Relaxed point defects in Ca2LaGeS4Cl3 (Cmc21)

Each is one defect in a periodic cell, named by the atoms that it adds and removes. Nearby atoms may have rearranged, and its site needn't be the most stable one. Unless it was free, the lattice is the bulk crystal's, which may come from another functional.

Ca in place of one Ge atom (Ca13Cl18Ge5La6S24, charge -1, atomic moments summing to 0.6 μB), loosely relaxed in r2SCAN:
66
Lattice="-9.4027 0 6.3564 4.7013 -8.7051 6.3564 4.7013 8.7051 6.3564" pbc="T T T"
S -0.011 -0.646 1.338
Ca -2.005 -1.449 3.277
Ca 1.97 -1.442 3.253
Ca -0.028 2.524 3.44
S 2.929 -4.918 4.398
S 0 -2.982 4.602
S 1.916 3.839 4.748
S -0.049 0.312 4.96
Cl -6.392 -1.091 5.676
Cl 3.056 -1.056 5.722
Cl -3.066 -1.093 5.794
Cl -4.801 2.134 5.864
Ca 2.689 -7.294 6.201
La 0.014 5.273 6.307
Ca 2.094 1.522 6.39
Ca -2.152 1.604 6.419
Ge 0.021 -2.827 6.807
Ge 4.703 5.997 6.868
S 4.671 -5.832 7.256
S 0.021 -0.687 7.504
S -1.711 -3.76 7.807
S 1.792 -3.758 7.752
S -0.004 2.82 7.801
S -3.043 4.928 7.88
S 2.993 4.973 7.85
Cl 1.911 -7.539 8.929
Cl 6.416 1.023 8.859
Cl -3.157 1.143 8.936
Cl 3.029 1.058 8.926
Cl 4.707 -2.212 8.962
Cl -4.727 -2.119 8.995
Cl -6.641 1.166 8.957
Cl 0.017 6.541 8.981
Ca -2.053 -1.364 9.471
La 4.775 3.302 9.48
Ca 2.071 -1.49 9.559
La 0.126 -5.297 9.661
La -4.887 3.434 9.719
Ge -4.679 -5.953 9.928
Ge 0.001 2.757 10.019
S -2.913 -4.903 10.776
S 0.012 0.663 10.755
S 1.752 3.765 10.948
S -0.075 -2.771 10.957
S -1.752 3.749 10.96
S -4.633 5.961 11.001
S 2.767 -4.827 11.105
Cl -3.006 -1.067 12.001
Cl 6.393 -1.115 12.045
Cl 3.009 -1.12 12.086
Cl 4.723 2.151 12.126
Cl -4.619 2.189 12.335
Ca -2.735 -7.285 12.602
La -4.674 -3.365 12.607
Ca -1.949 1.363 12.687
Ca 2.053 1.403 12.672
La -0.034 5.349 12.734
Ge -0.02 -2.763 13.195
S -0.015 -0.693 13.979
S -1.804 -3.76 14.086
S 0.036 2.816 14.059
S -2.921 4.995 14.114
Cl 3.152 1.111 15.182
Ca 2.04 -1.374 15.835
Ca -2.022 -1.489 15.885
S 0.024 0.674 17.055

La in place of one Cl atom (Ca12Cl17Ge6La7S24, charge +2), relaxed in r2SCAN:
66
Lattice="-9.4027 0 6.3564 4.7013 -8.7051 6.3564 4.7013 8.7051 6.3564" pbc="T T T"
S 0.096 -0.438 1.153
Ca -1.945 -1.263 3.179
Ca 2.033 -1.239 3.206
Ge 0.084 2.893 3.63
S 0.065 0.808 4.414
S 1.887 3.876 4.535
S 2.913 -5.119 4.575
S 0.025 -2.719 4.589
Cl -6.331 -0.948 5.616
Cl -2.962 -1.035 5.729
Cl 3.018 -1.08 5.767
Cl -4.573 2.18 5.837
Ca 2.129 1.484 6.199
Ca -1.929 1.495 6.339
La 0.206 5.31 6.463
Ca 2.785 -7.174 6.558
Ge -0.065 -2.782 6.822
Ge 4.797 6.182 6.755
S 1.63 -3.927 7.709
S -1.845 -3.78 7.733
S 0.006 -0.738 7.654
S -2.829 4.87 7.708
S 3.092 5.129 7.737
S 4.81 -5.725 7.761
S 0.142 2.812 7.76
Cl 3.054 1.318 8.792
Cl 4.65 -2.134 8.867
Cl -2.888 1.113 8.908
Cl 1.663 -7.511 8.964
Cl -6.235 1.155 8.997
Cl 0.153 6.589 8.994
Cl -4.703 -2.221 9.218
Ca 1.846 -1.768 9.415
La 4.894 3.671 9.426
Ca -2.034 -1.415 9.527
La -0.179 -5.38 9.612
La -4.501 3.362 9.614
Ge 0.107 2.794 9.991
La 4.729 0.064 10.629
S 0.144 0.72 10.793
S -2.962 -5.113 10.887
S 3.074 -4.787 10.941
S -1.667 3.82 10.883
S 1.802 3.868 10.932
S -4.514 5.941 10.915
S -0.073 -2.878 10.974
S 6.615 -1.084 11.997
Cl 2.852 -1.233 12.081
Cl -2.962 -1.119 12.104
Cl 4.632 2.295 12.211
Cl -4.581 2.275 12.291
La -4.703 -3.421 12.365
Ca -1.925 1.411 12.561
Ca -2.48 -7.132 12.841
Ca 1.828 1.662 12.833
La 0.029 5.42 12.792
Ge 0.076 -2.836 13.199
S -1.624 -3.976 14.056
S 0.048 -0.781 14.063
S -2.845 5.212 14.083
S -0.156 2.923 14.152
Cl -2.861 1.031 15.163
Cl 2.97 1.016 15.19
Ca -1.905 -1.843 15.77
Ca 2.224 -1.569 15.799
Ge -0.024 2.257 16.393

La in place of one Cl atom (Ca12Cl17Ge6La7S24, charge +4), relaxed in r2SCAN:
66
Lattice="-9.4027 0 6.3564 4.7013 -8.7051 6.3564 4.7013 8.7051 6.3564" pbc="T T T"
S 0.016 -0.8 1.27
Ca 2.12 -1.61 3.272
Ca -1.936 -1.485 3.452
Ge -0.093 2.606 3.575
S 2.955 -4.468 4.362
S -0.112 0.562 4.425
S 1.582 3.665 4.589
S 0.026 -2.955 4.681
Cl -6.434 -1.244 5.728
Cl -3.101 -1.107 5.81
Cl 3.095 -1.139 5.793
Cl -4.837 2.058 5.947
Ca 1.913 1.264 6.297
La -0.367 4.871 6.338
Ca 2.44 -6.025 6.477
Ca -2.139 1.344 6.5
Ge 4.816 5.874 6.681
Ge -0.065 -2.818 6.908
S 2.821 5.214 7.53
S 4.832 -5.781 7.749
S 0.008 -0.746 7.67
S -2.949 4.61 7.721
S -1.789 -3.851 7.848
S 1.684 -3.821 7.88
S 0.014 2.639 7.857
Cl 1.763 -7.833 8.401
Cl 0.194 6.605 8.625
Cl 6.256 1.289 8.71
Cl -6.495 0.967 8.894
Cl 2.931 1.079 8.87
Cl 4.898 -2.141 8.958
Cl -4.544 -2.094 9.143
Cl -3.061 1.188 9.112
La 4.464 3.373 9.441
Ca 2.173 -1.461 9.467
La -4.983 3.288 9.502
Ca -2.422 6.825 9.551
La -0.161 -5.446 9.72
Ca -1.896 -1.262 9.658
Ge -4.899 -5.879 10.009
Ge 0.025 2.808 10.074
S 2.748 -5.221 10.815
S -4.986 6.02 10.849
S 0.124 -2.831 10.914
S 1.796 3.849 10.937
S -1.667 4.047 10.862
S -3.022 -5.175 10.977
S -0.029 0.805 10.986
Cl 3.823 -1.137 11.913
Cl 4.734 1.964 11.953
Cl -4.912 2.343 12.186
Cl -2.822 -0.892 12.289
Ca -2.232 1.857 12.54
La 6.925 -0.897 12.595
Ca -2.857 -7.512 12.684
La -4.441 -3.227 12.667
Ca 2.066 1.396 12.802
La 0.091 5.319 12.921
Ge 0.187 -2.841 13.111
S -1.684 -3.691 13.981
S 0.54 -0.834 13.955
S -2.973 4.797 14.043
S -0.035 2.704 14.169
Ca -1.903 -1.104 15.083
Cl 3.044 0.932 15.367
S -0.686 0.837 17.39

La in place of one Cl atom (Ca12Cl17Ge6La7S24, charge -2), loosely relaxed in r2SCAN:
66
Lattice="-9.4027 0 6.3564 4.7013 -8.7051 6.3564 4.7013 8.7051 6.3564" pbc="T T T"
S -0.273 -0.52 1.22
Ca 1.787 -1.238 2.947
Ca -1.996 -1.348 3.391
Ge 0.047 2.291 3.825
S 2.774 -4.982 4.26
S 0.075 -2.857 4.584
S -0.198 0.386 4.825
Cl 3.231 -0.609 5.035
S 1.819 3.419 5.102
Cl -6.5 -0.98 5.775
Cl -3.132 -0.954 5.875
Ca 2.671 -7.17 6.248
Ca -2.252 1.634 6.445
Ca 1.937 1.093 6.622
La -0.091 5.146 6.754
Ge 0.288 -3.06 6.94
Ge 4.565 6.088 6.855
S 4.511 -5.42 7.122
S -1.91 -3.789 7.476
S 0.146 -0.871 7.617
S -0.054 2.613 7.907
S 2.855 5.11 7.893
S 3.936 -1.834 8.022
S -2.882 4.777 8.09
Cl -6.594 1.306 8.684
Cl 1.75 -7.493 8.836
Cl -4.793 -2.195 8.942
Cl 6.297 1.02 8.892
Cl -3.168 1.032 8.964
Cl 2.972 1.246 9.148
La -0.225 -5.338 9.211
Ca -1.969 -1.558 9.217
La 5.154 -3.825 9.317
Cl 0.019 6.538 9.328
La 4.693 3.459 9.502
Ca 1.901 -1.215 9.702
Ge -4.771 -5.967 9.839
La -4.758 3.342 9.824
Ge -0.05 2.677 10.111
S 0.063 -2.998 10.324
S -2.978 -4.886 10.615
S -0.027 0.614 10.877
S 1.691 3.745 10.973
S -4.733 5.926 11.026
S 3.049 -4.888 11.12
S -1.79 3.655 11.09
Cl 6.044 -1.638 11.443
Cl -2.757 -1.271 11.87
Cl -0.111 -6.373 12.003
La -4.919 -3.101 11.953
Cl 2.988 -1.226 12.232
Cl 4.689 2.143 12.24
Ca -2.77 -6.993 12.535
Cl -4.633 2.218 12.516
Ca -2.029 1.241 12.73
Ca 1.953 1.329 12.748
La -0.013 5.386 12.668
Ge 0.083 -2.904 13.07
S 0.162 -0.67 13.974
S -0.102 2.814 14.003
S -3.054 5.118 14.088
S -1.738 -3.708 14.546
Cl 2.999 0.952 15.241
Ca -1.658 -1.168 15.798
Ca 2.003 -1.509 15.909
S -0.043 0.733 17.139

La in place of one Cl atom (Ca12Cl17Ge6La7S24, charge +3, atomic moments summing to 0.6 μB), relaxed in r2SCAN:
66
Lattice="-9.4027 0 6.3564 4.7013 -8.7051 6.3564 4.7013 8.7051 6.3564" pbc="T T T"
S 0.117 -0.459 1.133
Ca -1.921 -1.276 3.163
Ca 2.05 -1.277 3.169
Ge 0.07 2.87 3.653
S 0.056 0.781 4.405
S 1.864 3.88 4.546
S 2.942 -5.103 4.606
S 0.055 -2.755 4.563
Cl -6.346 -0.926 5.609
Cl 3.024 -1.087 5.736
Cl -2.957 -1.037 5.69
Cl -4.557 2.18 5.799
Ca 2.104 1.46 6.184
Ca -1.924 1.472 6.346
La 0.161 5.299 6.48
Ca 2.825 -7.231 6.584
Ge 4.798 6.152 6.749
Ge -0.038 -2.764 6.794
S -0.046 -0.706 7.595
S -1.791 -3.799 7.71
S 1.709 -3.814 7.716
S -2.841 4.883 7.717
S 3.055 5.129 7.708
S 4.813 -5.752 7.782
S 0.142 2.796 7.763
Cl 6.541 1.124 8.845
Cl 3.004 1.159 8.79
Cl 1.649 -7.55 8.937
Cl -2.891 1.092 8.913
Cl 4.645 -2.152 8.952
Cl -6.232 1.151 9.05
Cl 0.144 6.547 9.043
Cl -4.706 -2.212 9.082
Ca 1.775 -1.547 9.435
La 4.777 3.642 9.37
Ca -2.062 -1.456 9.494
La -0.05 -5.345 9.578
La -4.475 3.334 9.636
Ge -4.698 -6.026 9.927
Ge 0.107 2.756 9.987
La 4.777 0.081 10.668
S 0.127 0.688 10.811
S -2.951 -5.043 10.913
S 3.049 -4.823 10.949
S -1.656 3.77 10.907
S 1.826 3.818 10.91
S -4.476 5.914 10.913
S -0.063 -2.868 10.974
S 6.64 -1.116 12.018
Cl -2.988 -1.164 12.085
Cl 2.851 -1.168 12.134
Cl 4.696 2.331 12.218
Cl -4.6 2.267 12.33
La -4.736 -3.37 12.561
Ca -1.959 1.344 12.571
La 0.033 5.48 12.69
Ca 1.875 1.64 12.819
Ca -2.412 -7.099 12.903
Ge 0.056 -2.841 13.202
S -1.632 -4.042 14.021
S -0.035 -0.8 14.103
S -0.15 2.943 14.079
S -2.865 5.161 14.083
Cl 2.936 1.088 15.238
Ca -1.942 -2.009 15.83
Ca 2.216 -1.533 15.771

La in place of one Cl atom (Ca12Cl17Ge6La7S24, charge +1, atomic moments summing to 0.6 μB), loosely relaxed in r2SCAN:
66
Lattice="-9.4027 0 6.3564 4.7013 -8.7051 6.3564 4.7013 8.7051 6.3564" pbc="T T T"
S 0.106 -0.511 1.167
Ca -1.938 -1.328 3.155
Ca 2.033 -1.285 3.173
Ge 0.101 2.875 3.626
S 0.081 0.788 4.396
S 1.907 3.86 4.511
S 2.917 -5.188 4.637
S 0.033 -2.73 4.593
Cl -6.339 -0.983 5.633
Cl 3.015 -1.078 5.735
Cl -2.984 -1.05 5.687
Cl -4.577 2.204 5.795
Ca 2.102 1.482 6.204
Ca -1.924 1.484 6.308
La 0.241 5.38 6.39
Ca 2.809 -7.23 6.618
Ge -0.058 -2.719 6.817
Ge 4.792 6.096 6.773
S -0.04 -0.657 7.613
S 0.126 2.861 7.745
S -2.831 4.875 7.686
S 3.061 5.054 7.712
S 4.827 -5.745 7.757
S 1.66 -3.794 7.755
S -1.834 -3.71 7.752
Cl 2.973 1.165 8.754
Cl 4.663 -2.094 8.911
Cl -6.252 1.141 8.936
Cl -2.917 1.12 8.866
Cl 1.68 -7.53 9.023
Cl 0.149 6.577 8.975
Cl -4.706 -2.218 9.204
Ca 1.854 -1.532 9.405
Ca -2.026 -1.393 9.539
La 4.854 3.582 9.524
La -0.154 -5.346 9.554
La -4.53 3.368 9.58
Ge 0.094 2.792 9.973
La 4.785 0.241 10.669
S 0.084 0.717 10.783
S -2.962 -5.059 10.889
S 3.1 -4.811 10.945
S -0.015 -2.849 10.947
S -1.672 3.832 10.868
S -4.531 5.923 10.914
S 1.803 3.795 10.966
S 6.663 -1.065 12.005
Cl -2.965 -1.12 12.096
Cl 2.868 -1.15 12.088
Cl -4.61 2.212 12.207
La -4.728 -3.418 12.417
Cl 4.606 2.337 12.48
Ca -1.949 1.45 12.561
Ca -2.477 -7.134 12.781
La 0.025 5.39 12.809
Ca 1.822 1.545 12.866
Ge 0.088 -2.815 13.174
S -1.626 -3.94 14.033
S 0.067 -0.772 14.064
S -2.843 5.121 14.075
S -0.118 2.905 14.169
Cl -2.822 0.992 15.082
Cl 2.947 1.015 15.291
Ca -1.926 -1.796 15.764
Ca 2.222 -1.599 15.807
Ge 0.003 2.258 16.423

La in place of one Cl atom (Ca12Cl17Ge6La7S24, charge -1, atomic moments summing to 0.7 μB), loosely relaxed in r2SCAN:
66
Lattice="-9.4027 0 6.3564 4.7013 -8.7051 6.3564 4.7013 8.7051 6.3564" pbc="T T T"
S -0.27 -0.519 1.203
Ca 1.784 -1.26 2.943
Ca -2.009 -1.358 3.39
Ge 0.019 2.225 3.808
S 2.78 -4.982 4.225
S 0.069 -2.879 4.619
S -0.229 0.361 4.883
Cl 3.163 -0.654 5.084
S 1.803 3.415 5.057
Cl -6.493 -0.977 5.755
Cl -3.124 -0.985 5.895
Ca 2.657 -7.223 6.21
Ca -2.268 1.64 6.441
Ca 1.922 1.097 6.658
La -0.048 5.165 6.727
Ge 4.564 6.09 6.82
Ge 0.323 -3.108 6.948
S 4.467 -5.452 7.123
S -1.84 -3.8 7.586
S 0.195 -0.939 7.696
S -0.069 2.639 7.9
S 2.863 5.109 7.874
S -2.932 4.779 7.991
S 4.014 -1.844 8.058
Cl -6.596 1.288 8.693
Cl 1.732 -7.495 8.828
Cl 6.305 1.048 8.842
Cl -4.779 -2.184 8.985
Cl -3.168 1.048 8.977
Cl 2.961 1.23 9.183
La -0.191 -5.329 9.337
La 5.193 -3.904 9.263
Ca -1.953 -1.515 9.292
Cl 0.007 6.556 9.274
La 4.696 3.455 9.488
Ge -4.77 -5.968 9.81
Ca 1.963 -1.272 9.754
La -4.794 3.318 9.831
Ge -0.051 2.714 10.106
S -2.994 -4.893 10.636
S 0.028 -2.951 10.693
S -0.023 0.649 10.876
S -1.812 3.716 11.03
S 1.684 3.801 10.97
S -4.742 5.933 10.976
S 3.066 -4.874 11.077
Cl 6.077 -1.655 11.425
Cl -2.832 -1.2 11.891
Cl -0.138 -6.419 12.032
La -4.928 -3.12 11.976
Cl 4.713 2.161 12.198
Cl 3.048 -1.186 12.268
Ca -2.819 -7.03 12.545
Cl -4.676 2.23 12.507
Ca -2.067 1.32 12.674
Ca 2.02 1.401 12.688
La -0.041 5.396 12.7
Ge 0.108 -2.869 13.123
S 0.172 -0.712 13.903
S -0.077 2.802 13.97
S -3.054 5.115 14.062
S -1.701 -3.739 14.391
Cl 2.999 1.016 15.212
Ca -1.712 -1.169 15.729
Ca 2.025 -1.468 15.905
S -0.043 0.707 17.067

La in place of one S atom (Ca12Cl18Ge6La7S23, charge +1), loosely relaxed in r2SCAN:
66
Lattice="-9.4027 0 6.3564 4.7013 -8.7051 6.3564 4.7013 8.7051 6.3564" pbc="T T T"
S -0.008 -0.642 1.257
Ca 2.067 -1.451 3.097
Ca -1.964 -1.352 3.247
Ge 0.58 2.52 3.56
S 0.012 0.498 4.388
S 2.953 -4.938 4.599
S 0.045 -2.872 4.559
La 2.069 4.551 5.063
Cl 3.106 -1.269 5.611
Cl 4.006 2.398 5.566
Cl -6.475 -1.06 5.717
Cl -3.001 -1.036 5.749
Cl -4.603 2.391 5.895
Ca -1.929 1.505 6.098
Ca 2.643 -7.307 6.412
La 4.739 -3.481 6.499
Ca 1.831 0.906 6.451
Ge 0.069 -2.872 6.774
La -0.725 5.58 6.901
Ge 4.789 6.008 6.874
S -1.753 -3.862 7.601
S 0.03 -0.822 7.609
S 4.655 -6.018 7.742
S 1.813 -3.896 7.717
S 0.079 2.893 7.651
S 2.985 5.027 7.825
Cl -2.82 0.972 8.664
Cl 6.334 1.243 8.666
Cl 4.744 -1.891 8.843
Cl -6.275 1.025 8.781
Cl 3.02 1.127 8.846
Cl -4.674 -2.197 8.876
Cl 1.685 -7.533 9.026
La -4.363 3.206 9.312
Ca -1.996 -1.58 9.431
Cl -0.081 6.603 9.402
La -0.108 -5.292 9.51
Ca 2.08 -1.453 9.477
La 4.695 3.358 9.583
Ge 0.06 2.701 9.901
Ge -4.721 -5.905 9.97
S 0.144 -2.837 10.717
S 0.108 0.657 10.693
S -2.933 -4.932 10.922
S -1.76 3.632 10.87
S 1.75 3.785 10.873
S 3.71 -4.698 11.01
S -4.75 5.815 11.01
Cl 6.242 -1.32 11.998
Cl -3.022 -1.12 11.954
Cl 2.967 -0.894 11.997
Cl 4.722 2.099 12.157
Ca -1.792 1.285 12.633
La -0.023 5.405 12.604
Ca -2.686 -7.263 12.68
Ca 1.99 1.536 12.697
Ge -0.548 -2.722 13.001
S -0.071 -0.571 13.873
S 1.488 -3.503 14.142
S -0.007 2.94 14.109
S -2.914 4.904 14.086
S -2.037 -4.052 15.109
Cl 2.989 1.102 15.224
Ca -1.982 -1.123 15.76
Ca 1.755 -1.221 15.925
S -0.077 0.721 17.148

La in place of one S atom (Ca12Cl18Ge6La7S23, charge +3), loosely relaxed in r2SCAN:
66
Lattice="-9.4027 0 6.3564 4.7013 -8.7051 6.3564 4.7013 8.7051 6.3564" pbc="T T T"
S 0.084 -0.801 1.589
Ge -0.036 2.629 3.659
S 2.981 -4.789 4.508
S 1.718 3.86 4.547
S 0.059 -2.831 4.551
La -0.049 -0.128 4.895
Cl -2.759 -0.788 5.328
Cl 2.716 -0.647 5.51
Cl -4.964 2.124 5.745
Cl -6.308 -1.107 5.786
La -0.111 5.365 6.229
Ca 2.672 -7.063 6.344
La 4.76 -3.328 6.456
Ca 2.473 2.135 6.647
Ca -2.549 2.283 6.675
Ge 0.052 -2.911 6.824
Ge 4.802 5.875 6.913
S 0.008 -0.784 7.584
S -0.015 2.752 7.647
S -1.739 -3.834 7.669
S 1.83 -3.803 7.743
S 4.702 -5.776 7.768
S 3.053 4.755 7.762
S -3.082 4.869 7.777
Cl -4.419 -2.203 8.779
Cl 1.834 -7.547 8.917
Cl 6.46 1.085 8.896
Ca 2.223 7.163 8.904
Cl -6.573 1.057 8.981
Cl -3.182 1.123 8.952
Cl 3.119 1.053 8.973
Cl -0.245 6.315 8.994
Cl 4.707 -2.122 9.109
Ca -6.934 -1.757 9.26
La -0.053 -5.36 9.538
Ca 2.032 -1.452 9.571
Ca -1.96 -1.337 9.56
La 4.85 3.267 9.62
La -4.883 3.399 9.639
Ge 0.023 2.692 9.923
Ge -4.68 -5.903 9.976
S 0.043 0.627 10.722
S 1.802 3.708 10.818
S -2.958 -4.904 10.934
S 2.897 -4.839 10.853
S -0.044 -2.851 10.946
S -1.686 3.701 10.892
S -4.683 5.927 11.057
Cl -3.155 -1.042 12.009
Cl 2.995 -1.089 12.096
Cl -4.459 2.207 12.171
Cl 4.719 2.176 12.229
Cl 6.442 -1.086 12.374
La 0.103 5.297 12.549
Ca -1.875 1.341 12.709
Ca 2.027 1.412 12.692
Ca -2.81 -7.304 12.761
Ge -0.095 -2.752 13.166
S -0.029 -0.707 14
S -2.844 4.775 14.028
S -1.844 -3.713 14.14
S 0.055 2.865 14.103
Cl 3.066 1.055 15.219
Ca -2.02 -1.391 16.007
Ca 1.936 -1.338 15.954
S -0.059 0.74 17.195

La in place of one S atom (Ca12Cl18Ge6La7S23, charge +5), relaxed in r2SCAN:
66
Lattice="-9.4027 0 6.3564 4.7013 -8.7051 6.3564 4.7013 8.7051 6.3564" pbc="T T T"
S -0.269 -0.949 1.446
La -0.541 0.507 3.76
S 0.08 -2.546 4.382
S 2.953 -5.016 4.543
S 1.773 3.894 4.637
Cl -2.799 -0.66 5.217
Cl 3.043 -0.96 5.475
Cl -6.282 -0.983 6.203
La -0.199 5.363 6.462
Ge 0.023 -2.396 6.619
Ca 2.298 1.609 6.591
Ca -2.327 1.772 6.819
Ge 4.705 5.7 6.887
S 0.023 -0.186 7.032
S 1.723 -3.404 7.638
S -1.721 -3.329 7.625
S 3.009 4.477 7.627
S 4.62 -5.82 7.702
S -2.912 4.637 7.685
S 0.051 2.879 7.84
Cl 1.752 -7.656 8.751
Cl -3.464 0.899 9.012
Cl -0.279 6.55 9.031
Cl 4.668 -2.514 9.094
Cl 3.174 1.046 9.06
Cl 6.492 0.962 9.083
Cl -4.542 -2.392 9.175
Ca -7.066 -1.646 9.184
La -0.04 -5.229 9.286
Cl -7.042 1.086 9.26
Ca 1.803 -1.232 9.509
Ca 2.277 6.277 9.511
Ge 4.807 -4.813 9.61
Ca -2.013 -1.363 9.721
La 4.877 3.273 9.696
La -4.647 3.4 9.729
Ge -4.596 -5.962 10.022
Ge 0.003 2.77 10.05
S 3.046 -5.232 10.846
S -0.022 0.67 10.779
S -2.899 -4.813 10.873
S 0.04 -2.884 10.943
S -1.72 3.747 11.021
S 1.78 3.806 10.972
S -4.593 5.911 11.057
Cl 0.043 -6.48 11.88
Cl 3 -1.145 11.949
Cl 6.367 -1.279 12.059
Cl -4.553 2.076 12.225
Cl -2.945 -1.149 12.284
Cl 4.686 2.351 12.403
La -4.821 -3.259 12.475
Ca 7.28 1.264 12.516
Ca 2.027 1.278 12.732
Ca -2.462 -6.903 12.786
Ca -1.936 1.376 12.846
La 0.034 5.303 12.832
Ge 0.071 -2.914 13.185
S -1.678 -3.959 14.123
S 0.135 -0.878 14.079
S -2.89 4.741 14.093
S 0.101 2.792 14.156
Cl 3.085 1.154 15.24
Ca -1.942 -1.587 15.882
Ca 2.01 -1.145 16.226
S 0.184 0.755 17.362

La in place of one S atom (Ca12Cl18Ge6La7S23, charge -1), loosely relaxed in r2SCAN:
66
Lattice="-9.4027 0 6.3564 4.7013 -8.7051 6.3564 4.7013 8.7051 6.3564" pbc="T T T"
S 0.135 -0.666 1.272
Ca -2.013 -1.433 3.098
Ca 2.124 -1.403 3.222
Ge 0.214 2.673 3.623
S -0.018 0.491 4.281
S 3.011 -4.91 4.649
S 0.041 -2.794 4.585
La 2.084 4.681 5.153
Cl -6.361 -1.14 5.632
Cl -3.058 -1.14 5.573
Cl 3.948 2.434 5.689
Cl 3.128 -1.162 5.782
Cl -4.706 2.174 5.861
Ca -1.97 1.341 6.127
Ca 2.7 -7.336 6.308
Ca 1.678 1.057 6.334
La 4.715 -3.502 6.628
S 0.192 3.332 6.669
Ge 0.024 -2.749 6.794
Ge 4.951 5.982 6.924
S -0.093 -0.665 7.59
S 4.673 -6.054 7.673
S 1.804 -3.683 7.712
S -1.693 -3.727 7.8
S 3.14 5.014 7.847
S -3.266 4.95 7.853
Cl -0.207 6.459 8.55
Cl 1.528 -7.828 8.679
Cl -2.812 0.972 8.731
Cl 2.951 1.322 8.722
Cl 6.285 1.111 8.793
Cl -6.278 1.083 8.9
Cl -4.573 -2.11 8.99
Cl 4.543 -2.385 9.396
Ca 1.964 -1.085 9.413
La 0.101 -5.367 9.493
La -4.341 3.168 9.573
Ca -1.819 -1.494 9.694
La 4.718 3.409 9.68
Ge -0.067 2.757 9.769
Ge -4.619 -5.878 10.088
S 2.757 -5.366 10.524
S 0.532 -2.865 10.849
S 0.083 0.632 10.84
S -2.871 -4.864 11.043
S 1.732 3.841 10.985
S -4.633 5.804 11.067
S -1.861 3.593 11.196
Cl 3.243 -0.529 11.792
Cl 6.44 -1.21 11.986
Cl -3.021 -1.121 12.176
La 3.184 -3.239 12.274
Cl 4.774 2.342 12.297
Ca -2.637 -7.337 12.732
Ca 1.987 1.634 12.7
La 0.003 5.299 12.72
Ca -1.702 1.256 12.774
Ge -0.512 -2.868 13.098
S 0.069 -0.722 13.954
S 0.039 2.9 14.238
S -2.801 4.929 14.278
S -1.997 -3.958 15.149
Cl 2.96 1.169 15.255
Ca 2.044 -1.395 15.821
Ca -1.763 -1.142 15.87
S 0.052 0.724 17.174

La in place of one S atom (Ca12Cl18Ge6La7S23, charge -3), relaxed in r2SCAN:
66
Lattice="-9.4027 0 6.3564 4.7013 -8.7051 6.3564 4.7013 8.7051 6.3564" pbc="T T T"
S 0.018 -0.815 1.285
Ca -2.01 -1.509 3.208
Ca 1.967 -1.404 3.226
Ge 0.319 2.588 3.624
S -0.024 0.417 4.389
S -0.003 -2.818 4.731
S 2.905 -5.058 4.811
La 2.768 4.506 5.32
Cl 3.151 -1.3 5.716
Cl -3.095 -1.022 5.696
Cl -4.753 2.218 5.908
Ca -1.833 1.459 6.223
Ca 1.872 0.946 6.306
S 0.533 3.26 6.639
La 4.664 -3.603 6.804
Ge -0.041 -2.705 6.919
Ge 4.942 5.742 6.91
S -2.68 4.896 7.539
S 4.515 -6.217 7.695
S -0.102 -0.593 7.664
S 1.712 -3.658 7.848
S -1.758 -3.657 7.945
S 3.094 4.832 8.141
Cl 0.07 6.497 8.606
Cl -6.398 1.031 8.731
La -4.742 3.45 8.681
Cl 1.54 -7.829 8.824
Cl 6.277 1.117 8.778
Cl -2.876 1.223 8.776
Cl 2.94 1.327 8.762
Cl -4.607 -1.992 9.084
Cl 4.281 -1.922 9.215
La 0.089 -5.362 9.53
Ca 1.779 -0.956 9.639
Ca -1.957 -1.306 9.737
La 4.76 3.397 9.811
Ge -0.068 2.999 9.861
Ge -4.752 -5.981 10.175
S -4.622 5.742 10.167
S 2.829 -5.287 10.576
S 0.215 -2.808 10.881
S -0.04 0.797 10.866
S -2.99 -4.994 11.126
S 1.745 3.867 11.192
S -1.784 3.846 11.263
Cl -5.096 2.166 11.668
Cl 6.448 -1.503 11.84
Cl -1.753 7.488 11.938
Cl 3.131 -0.575 12.011
La 3.892 -3.231 12.081
Cl -2.931 -1.208 12.36
Cl 4.724 2.26 12.464
Ca -2.884 -7.532 12.654
Ca 7.331 1.123 12.711
Ca -1.895 1.484 12.704
Ca 1.89 1.629 12.818
La -0.011 5.334 12.863
Ge -0.081 -2.826 13.16
S 0.203 -0.661 13.852
S -0.036 2.881 14.323
S -2.767 4.904 14.527
S -2.674 -3.927 15.136
Cl 2.949 1.155 15.369
Ca -1.872 -1.31 15.53
Ca 2.195 -1.548 15.663
S -0.112 0.583 17.108
